Relaxed structures: P-4m2 AlInAs2(100) [zincblende (110)] on Cm InGa3N4(010) [wurtzite (11-20)]

5 cells of AlInAs2(100) on 2 of InGa3N4(010), with [001] along [001]; the film is strained by +3.1% and −3.8% in the plane and +1.0% along its normal. The learned potential PET-MAD placed the film on the substrate, for up to three pairs of terminations. DFT then relaxed up to 6 Å on each side of the interface, with the rest of the substrate held and the rest of the film rigid, and the same atoms of each slab alone.

The strained slab of P-4m2 AlInAs2(100) [zincblende (110)] alone (30 Al, 60 As and 30 In atoms), relaxed in r2SCAN+rVV10:
120
Lattice="5.6767 0 0 0.1027 21.3309 0 0 0 38.4" pbc="T T F"
As 1.424 1.937 7.467
As 1.444 6.203 7.466
As 1.465 10.468 7.466
As 1.485 14.736 7.466
As 1.506 19.002 7.466
Al 2.476 4.071 8.198
Al 2.496 8.337 8.198
Al 2.515 12.603 8.199
Al 2.537 16.869 8.198
Al 2.557 21.136 8.198
In 0.048 1.924 9.735
In 0.069 6.19 9.734
In 0.089 10.456 9.735
In 0.11 14.723 9.735
In 0.13 18.989 9.735
As 4.198 4.063 9.909
As 4.219 8.329 9.909
As 4.24 12.595 9.91
As 4.26 16.861 9.909
As 4.281 21.128 9.91
As 1.556 1.935 11.915
As 1.576 6.201 11.915
As 1.597 10.467 11.915
As 1.617 14.734 11.915
As 1.638 19 11.915
Al 2.85 4.065 11.973
Al 2.87 8.331 11.973
Al 2.891 12.597 11.973
Al 2.911 16.863 11.973
Al 2.932 21.13 11.973
In 0.017 1.923 14.033
As 4.177 4.064 14.035
In 0.037 6.189 14.033
As 4.197 8.33 14.035
In 0.058 10.456 14.033
As 4.218 12.597 14.035
In 0.078 14.722 14.033
As 4.238 16.863 14.035
In 0.099 18.988 14.033
As 4.259 21.129 14.035
As 1.583 1.925 16.123
Al 2.868 4.057 16.125
As 1.604 6.191 16.123
Al 2.889 8.324 16.125
As 1.625 10.458 16.123
Al 2.909 12.59 16.125
As 1.645 14.724 16.123
Al 2.93 16.856 16.125
As 1.666 18.99 16.123
Al 2.95 21.122 16.125
In 0.017 1.923 18.214
As 4.177 4.064 18.215
In 0.037 6.189 18.214
As 4.197 8.33 18.215
In 0.058 10.456 18.214
As 4.218 12.597 18.215
In 0.078 14.722 18.214
As 4.238 16.863 18.215
In 0.099 18.988 18.214
As 4.259 21.129 18.215
As 1.583 1.925 20.303
Al 2.868 4.057 20.305
As 1.604 6.191 20.303
Al 2.889 8.324 20.305
As 1.625 10.458 20.303
Al 2.909 12.59 20.305
As 1.645 14.724 20.303
Al 2.93 16.856 20.305
As 1.666 18.99 20.303
Al 2.95 21.122 20.305
In 0.017 1.923 22.394
As 4.177 4.064 22.396
In 0.037 6.189 22.394
As 4.197 8.33 22.396
In 0.058 10.456 22.394
As 4.218 12.597 22.396
In 0.078 14.722 22.394
As 4.238 16.863 22.396
In 0.099 18.988 22.394
As 4.259 21.129 22.396
As 1.583 1.925 24.484
Al 2.868 4.057 24.486
As 1.604 6.191 24.484
Al 2.889 8.324 24.486
As 1.625 10.458 24.484
Al 2.909 12.59 24.486
As 1.645 14.724 24.484
Al 2.93 16.856 24.486
As 1.666 18.99 24.484
Al 2.95 21.122 24.486
In 5.68 1.92 26.547
In 5.701 6.186 26.547
In 5.721 10.453 26.547
In 5.742 14.719 26.547
In 5.763 18.985 26.547
As 4.152 4.059 26.584
As 4.173 8.325 26.584
As 4.194 12.591 26.584
As 4.214 16.858 26.584
As 4.235 21.124 26.584
As 1.578 1.928 28.663
Al 2.867 4.058 28.724
As 1.598 6.194 28.663
Al 2.887 8.324 28.724
As 1.619 10.46 28.663
Al 2.908 12.591 28.724
As 1.639 14.726 28.663
Al 2.928 16.857 28.724
As 1.66 18.992 28.663
Al 2.949 21.123 28.724
In 5.261 1.922 30.309
In 5.281 6.188 30.309
In 5.302 10.454 30.309
In 5.322 14.72 30.309
In 5.343 18.986 30.309
As 3.941 4.059 30.934
As 3.962 8.325 30.934
As 3.982 12.591 30.934
As 4.003 16.857 30.934
As 4.023 21.123 30.934

The interface (30 Al, 60 As, 84 Ga, 58 In and 112 N atoms), relaxed in r2SCAN+rVV10:
344
Lattice="5.6767 0 0 0.1027 21.3309 0 0 0 60.48" pbc="T T F"
N 0.993 0.773 6.92
N 1.045 11.439 6.92
N 2.896 3.227 7.132
In 2.765 5.261 7.072
N 0.87 6.091 7.078
N 2.947 13.893 7.132
In 2.816 15.926 7.072
N 0.921 16.756 7.078
N 2.797 8.745 7.261
Ga 2.637 10.587 7.343
N 2.848 19.41 7.261
Ga 2.688 21.252 7.343
Ga 1.182 2.551 7.374
Ga 1.158 7.874 7.425
Ga 1.233 13.217 7.374
Ga 1.21 18.54 7.425
In 5.63 0.019 8.594
N 3.924 6.105 8.623
In 5.682 10.684 8.594
N 3.975 16.77 8.623
N 3.65 0.702 8.737
Ga 3.817 2.658 8.711
N 0.016 3.348 8.723
Ga 5.699 5.362 8.661
Ga 3.828 8.039 8.732
N 3.701 11.368 8.737
Ga 3.868 13.323 8.711
N 0.068 14.013 8.723
Ga 5.75 16.028 8.661
Ga 3.879 18.704 8.732
N 5.69 8.57 8.79
N 5.741 19.235 8.79
N 1.018 0.766 10.304
In 2.882 5.346 10.321
N 0.857 5.998 10.344
N 1.069 11.432 10.304
In 2.933 16.011 10.321
N 0.908 16.663 10.344
Ga 2.792 0.013 10.377
Ga 0.97 2.702 10.39
N 2.871 3.216 10.367
Ga 0.977 7.957 10.4
N 2.851 8.668 10.384
Ga 2.843 10.679 10.377
Ga 1.022 13.368 10.39
N 2.922 13.882 10.367
Ga 1.028 18.623 10.4
N 2.902 19.334 10.384
In 0.002 0.001 11.983
N 3.672 0.669 11.983
Ga 3.78 2.624 11.983
N 5.662 3.346 11.983
Ga 5.674 5.354 11.983
N 3.914 6.117 11.983
Ga 3.816 8.043 11.983
N 0.043 8.541 11.983
In 0.053 10.666 11.983
N 3.723 11.335 11.983
Ga 3.832 13.29 11.983
N 5.714 14.011 11.983
Ga 5.725 16.019 11.983
N 3.965 16.782 11.983
Ga 3.867 18.709 11.983
N 0.095 19.206 11.983
Ga 2.81 0.021 13.615
N 1.05 0.784 13.615
Ga 0.952 2.711 13.615
N 2.856 3.208 13.615
In 2.866 5.333 13.615
N 0.859 6.002 13.615
Ga 0.968 7.957 13.615
N 2.85 8.679 13.615
Ga 2.861 10.687 13.615
N 1.101 11.449 13.615
Ga 1.003 13.376 13.615
N 2.907 13.873 13.615
In 2.917 15.999 13.615
N 0.91 16.668 13.615
Ga 1.019 18.623 13.615
N 2.901 19.344 13.615
In 0.002 0.001 15.246
N 3.672 0.669 15.246
Ga 3.78 2.624 15.246
N 5.662 3.346 15.246
Ga 5.674 5.354 15.246
N 3.914 6.117 15.246
Ga 3.816 8.043 15.246
N 0.043 8.541 15.246
In 0.053 10.666 15.246
N 3.723 11.335 15.246
Ga 3.832 13.29 15.246
N 5.714 14.011 15.246
Ga 5.725 16.019 15.246
N 3.965 16.782 15.246
Ga 3.867 18.709 15.246
N 0.095 19.206 15.246
Ga 2.81 0.021 16.878
N 1.05 0.784 16.878
Ga 0.952 2.711 16.878
N 2.856 3.208 16.878
In 2.866 5.333 16.878
N 0.859 6.002 16.878
Ga 0.968 7.957 16.878
N 2.85 8.679 16.878
Ga 2.861 10.687 16.878
N 1.101 11.449 16.878
Ga 1.003 13.376 16.878
N 2.907 13.873 16.878
In 2.917 15.999 16.878
N 0.91 16.668 16.878
Ga 1.019 18.623 16.878
N 2.901 19.344 16.878
In 0.002 0.001 18.51
N 3.672 0.669 18.51
Ga 3.78 2.624 18.51
N 5.662 3.346 18.51
Ga 5.674 5.354 18.51
N 3.914 6.117 18.51
Ga 3.816 8.043 18.51
N 0.043 8.541 18.51
In 0.053 10.666 18.51
N 3.723 11.335 18.51
Ga 3.832 13.29 18.51
N 5.714 14.011 18.51
Ga 5.725 16.019 18.51
N 3.965 16.782 18.51
Ga 3.867 18.709 18.51
N 0.095 19.206 18.51
Ga 2.81 0.021 20.142
N 1.05 0.784 20.142
Ga 0.952 2.711 20.142
N 2.856 3.208 20.142
In 2.866 5.333 20.142
N 0.859 6.002 20.142
Ga 0.968 7.957 20.142
N 2.85 8.679 20.142
Ga 2.861 10.687 20.142
N 1.101 11.449 20.142
Ga 1.003 13.376 20.142
N 2.907 13.873 20.142
In 2.917 15.999 20.142
N 0.91 16.668 20.142
Ga 1.019 18.623 20.142
N 2.901 19.344 20.142
In 0.002 0.001 21.773
N 3.672 0.669 21.773
Ga 3.78 2.624 21.773
N 5.662 3.346 21.773
Ga 5.674 5.354 21.773
N 3.914 6.117 21.773
Ga 3.816 8.043 21.773
N 0.043 8.541 21.773
In 0.053 10.666 21.773
N 3.723 11.335 21.773
Ga 3.832 13.29 21.773
N 5.714 14.011 21.773
Ga 5.725 16.019 21.773
N 3.965 16.782 21.773
Ga 3.867 18.709 21.773
N 0.095 19.206 21.773
Ga 2.81 0.021 23.405
N 1.05 0.784 23.405
Ga 0.952 2.711 23.405
N 2.856 3.208 23.405
In 2.866 5.333 23.405
N 0.859 6.002 23.405
Ga 0.968 7.957 23.405
N 2.85 8.679 23.405
Ga 2.861 10.687 23.405
N 1.101 11.449 23.405
Ga 1.003 13.376 23.405
N 2.907 13.873 23.405
In 2.917 15.999 23.405
N 0.91 16.668 23.405
Ga 1.019 18.623 23.405
N 2.901 19.344 23.405
Ga 3.831 8.03 24.947
N 5.705 8.576 24.94
N 3.683 0.659 25.01
Ga 3.781 2.626 25.002
N 5.642 3.328 24.954
Ga 5.645 5.32 25.047
Ga 3.876 13.299 24.983
Ga 5.712 16.045 25.029
Ga 3.889 18.724 25.002
N 0.106 19.216 25.036
In 0.021 0.032 25.085
N 3.863 6.105 25.133
In 0.106 10.682 25.147
N 3.747 11.365 25.065
N 0.082 14.021 25.08
N 3.951 16.779 25.052
N 2.782 8.756 26.538
Ga 0.913 2.691 26.62
N 2.787 3.171 26.553
Ga 0.965 7.942 26.557
N 2.99 13.967 26.643
N 2.934 19.323 26.603
Ga 2.861 0.03 26.661
N 0.81 6.013 26.681
Ga 2.901 10.729 26.719
Ga 1.12 13.4 26.671
In 2.862 16.104 26.7
N 0.85 16.717 26.666
Ga 1.059 18.686 26.651
N 1.074 0.728 26.755
In 2.791 5.256 26.818
N 1.128 11.502 26.867
Ga 3.977 7.943 27.766
N 5.611 8.639 27.931
N 5.498 3.406 27.975
Ga 4.123 13.317 28.012
N 3.767 0.614 28.245
Ga 3.802 2.588 28.17
Ga 5.533 5.265 28.267
N 3.878 11.496 28.333
Ga 5.621 16.224 28.297
Ga 3.85 18.807 28.285
N 0.144 14.215 28.371
N 3.82 16.822 28.404
N 0.203 19.189 28.37
In 0.119 0.136 28.541
N 3.782 6.226 28.476
In 0.145 10.558 28.58
As 0.685 18.005 29.873
As 1.318 13.996 29.989
In 3.096 20.633 29.988
In 2.469 3.239 30.221
In 2.785 16.399 30.207
In 2.85 6.956 30.338
In 2.831 11.661 30.269
As 0.937 5.327 30.486
As 1.529 9.498 30.532
As 1.168 0.998 30.701
Al 5.661 14.011 32.243
As 4.428 11.89 32.308
As 4.321 16.108 32.298
Al 5.519 18.312 32.29
As 4.135 3.254 32.37
As 4.314 7.567 32.408
Al 5.662 9.675 32.401
As 4.261 20.369 32.378
Al 5.412 1.133 32.593
Al 5.44 5.345 32.568
In 2.774 11.849 34.409
As 1.222 13.98 34.396
As 1.178 18.193 34.4
In 2.67 3.271 34.48
As 1.186 5.425 34.543
In 2.686 7.571 34.457
As 1.207 9.736 34.517
In 2.755 16.105 34.451
In 2.716 20.32 34.469
As 1.153 1.149 34.569
Al 5.498 1.166 36.563
As 4.234 3.299 36.561
Al 5.519 5.432 36.563
As 4.254 7.566 36.561
Al 5.539 9.698 36.563
As 4.275 11.832 36.561
Al 5.56 13.964 36.563
As 4.295 16.098 36.561
Al 5.58 18.23 36.563
As 4.316 20.364 36.561
As 1.13 1.172 38.653
In 2.667 3.297 38.652
As 1.15 5.439 38.653
In 2.687 7.564 38.652
As 1.171 9.705 38.653
In 2.708 11.83 38.652
As 1.191 13.971 38.653
In 2.729 16.096 38.652
As 1.212 18.237 38.653
In 2.749 20.362 38.652
Al 5.498 1.166 40.744
As 4.234 3.299 40.742
Al 5.519 5.432 40.744
As 4.254 7.566 40.742
Al 5.539 9.698 40.744
As 4.275 11.832 40.742
Al 5.56 13.964 40.744
As 4.295 16.098 40.742
Al 5.58 18.23 40.744
As 4.316 20.364 40.742
As 1.13 1.172 42.834
In 2.667 3.297 42.832
As 1.15 5.439 42.834
In 2.687 7.564 42.832
As 1.171 9.705 42.834
In 2.708 11.83 42.832
As 1.191 13.971 42.834
In 2.729 16.096 42.832
As 1.212 18.237 42.834
In 2.749 20.362 42.832
Al 5.498 1.166 44.924
As 4.234 3.299 44.922
Al 5.519 5.432 44.924
As 4.254 7.566 44.922
Al 5.539 9.698 44.924
As 4.275 11.832 44.922
Al 5.56 13.964 44.924
As 4.295 16.098 44.922
Al 5.58 18.23 44.924
As 4.316 20.364 44.922
As 1.13 1.172 47.014
In 2.667 3.297 47.013
As 1.15 5.439 47.014
In 2.687 7.564 47.013
As 1.171 9.705 47.014
In 2.708 11.83 47.013
As 1.191 13.971 47.014
In 2.729 16.096 47.013
As 1.212 18.237 47.014
In 2.749 20.362 47.013
Al 5.478 1.173 49.075
As 4.205 3.309 49.132
Al 5.499 5.439 49.075
As 4.226 7.576 49.132
Al 5.519 9.706 49.075
As 4.246 11.842 49.132
Al 5.54 13.972 49.075
As 4.267 16.108 49.132
Al 5.561 18.238 49.075
As 4.287 20.374 49.132
As 1.151 1.17 51.139
As 1.171 5.437 51.139
As 1.192 9.703 51.139
As 1.212 13.969 51.139
As 1.233 18.235 51.139
In 2.698 3.298 51.312
In 2.718 7.564 51.312
In 2.739 11.831 51.312
In 2.759 16.097 51.312
In 2.78 20.363 51.312
Al 5.104 1.179 52.85
Al 5.125 5.445 52.85
Al 5.145 9.711 52.85
Al 5.166 13.977 52.85
Al 5.186 18.244 52.85
As 4.073 3.311 53.581
As 4.093 7.577 53.581
As 4.114 11.843 53.581
As 4.135 16.11 53.581
As 4.155 20.376 53.581

The strained slab of P-4m2 AlInAs2(100) [zincblende (110)] alone (30 Al, 60 As and 30 In atoms), relaxed in r2SCAN+rVV10:
120
Lattice="5.6767 0 0 0.1027 21.3309 0 0 0 38.4" pbc="T T F"
As 0.891 1.149 7.462
As 0.912 5.416 7.462
As 0.932 9.682 7.463
As 0.953 13.948 7.462
As 0.973 18.214 7.462
In 2.23 3.277 8.086
In 2.251 7.544 8.086
In 2.272 11.809 8.086
In 2.293 16.076 8.086
In 2.313 20.342 8.085
Al 5.498 1.148 9.674
As 4.223 3.284 9.736
Al 5.52 5.414 9.674
As 4.244 7.551 9.737
Al 5.54 9.681 9.675
As 4.264 11.817 9.737
Al 5.561 13.947 9.674
As 4.284 16.083 9.737
Al 5.581 18.213 9.674
As 4.305 20.349 9.737
As 1.094 1.148 11.815
In 2.641 3.276 11.845
As 1.115 5.414 11.815
In 2.662 7.542 11.846
As 1.135 9.68 11.816
In 2.682 11.809 11.845
As 1.156 13.947 11.815
In 2.703 16.074 11.845
As 1.176 18.212 11.815
In 2.723 20.34 11.846
Al 5.489 1.147 13.917
As 4.224 3.281 13.915
Al 5.509 5.413 13.917
As 4.245 7.547 13.915
Al 5.529 9.68 13.917
As 4.265 11.814 13.915
Al 5.55 13.946 13.917
As 4.286 16.08 13.915
Al 5.571 18.212 13.917
As 4.306 20.346 13.915
As 1.12 1.154 16.007
In 2.657 3.279 16.006
As 1.141 5.42 16.007
In 2.678 7.545 16.006
As 1.161 9.686 16.007
In 2.699 11.812 16.006
As 1.182 13.953 16.007
In 2.719 16.078 16.006
As 1.202 18.219 16.007
In 2.739 20.344 16.006
Al 5.489 1.147 18.097
As 4.224 3.281 18.096
Al 5.509 5.413 18.097
As 4.245 7.547 18.096
Al 5.529 9.68 18.097
As 4.265 11.814 18.096
Al 5.55 13.946 18.097
As 4.286 16.08 18.096
Al 5.571 18.212 18.097
As 4.306 20.346 18.096
As 1.12 1.154 20.188
In 2.657 3.279 20.186
As 1.141 5.42 20.188
In 2.678 7.545 20.186
As 1.161 9.686 20.188
In 2.699 11.812 20.186
As 1.182 13.953 20.188
In 2.719 16.078 20.186
As 1.202 18.219 20.188
In 2.739 20.344 20.186
Al 5.489 1.147 22.278
As 4.224 3.281 22.276
Al 5.509 5.413 22.278
As 4.245 7.547 22.276
Al 5.529 9.68 22.278
As 4.265 11.814 22.276
Al 5.55 13.946 22.278
As 4.286 16.08 22.276
Al 5.571 18.212 22.278
As 4.306 20.346 22.276
As 1.12 1.154 24.368
In 2.657 3.279 24.367
As 1.141 5.42 24.368
In 2.678 7.545 24.367
As 1.161 9.686 24.368
In 2.699 11.812 24.367
As 1.182 13.953 24.368
In 2.719 16.078 24.367
As 1.202 18.219 24.368
In 2.739 20.344 24.367
Al 5.469 1.155 26.428
Al 5.489 5.421 26.428
Al 5.51 9.687 26.428
Al 5.53 13.953 26.428
Al 5.551 18.22 26.428
As 4.195 3.291 26.486
As 4.216 7.557 26.486
As 4.237 11.823 26.486
As 4.257 16.09 26.486
As 4.278 20.356 26.486
As 1.141 1.152 28.493
As 1.161 5.418 28.493
As 1.182 9.684 28.493
As 1.202 13.951 28.493
As 1.223 18.217 28.493
In 2.688 3.28 28.666
In 2.708 7.546 28.666
In 2.729 11.812 28.666
In 2.75 16.079 28.666
In 2.77 20.345 28.666
Al 5.094 1.161 30.204
Al 5.115 5.427 30.204
Al 5.135 9.693 30.204
Al 5.156 13.959 30.204
Al 5.177 18.225 30.204
As 4.063 3.293 30.935
As 4.084 7.559 30.935
As 4.104 11.825 30.935
As 4.125 16.091 30.935
As 4.145 20.357 30.935
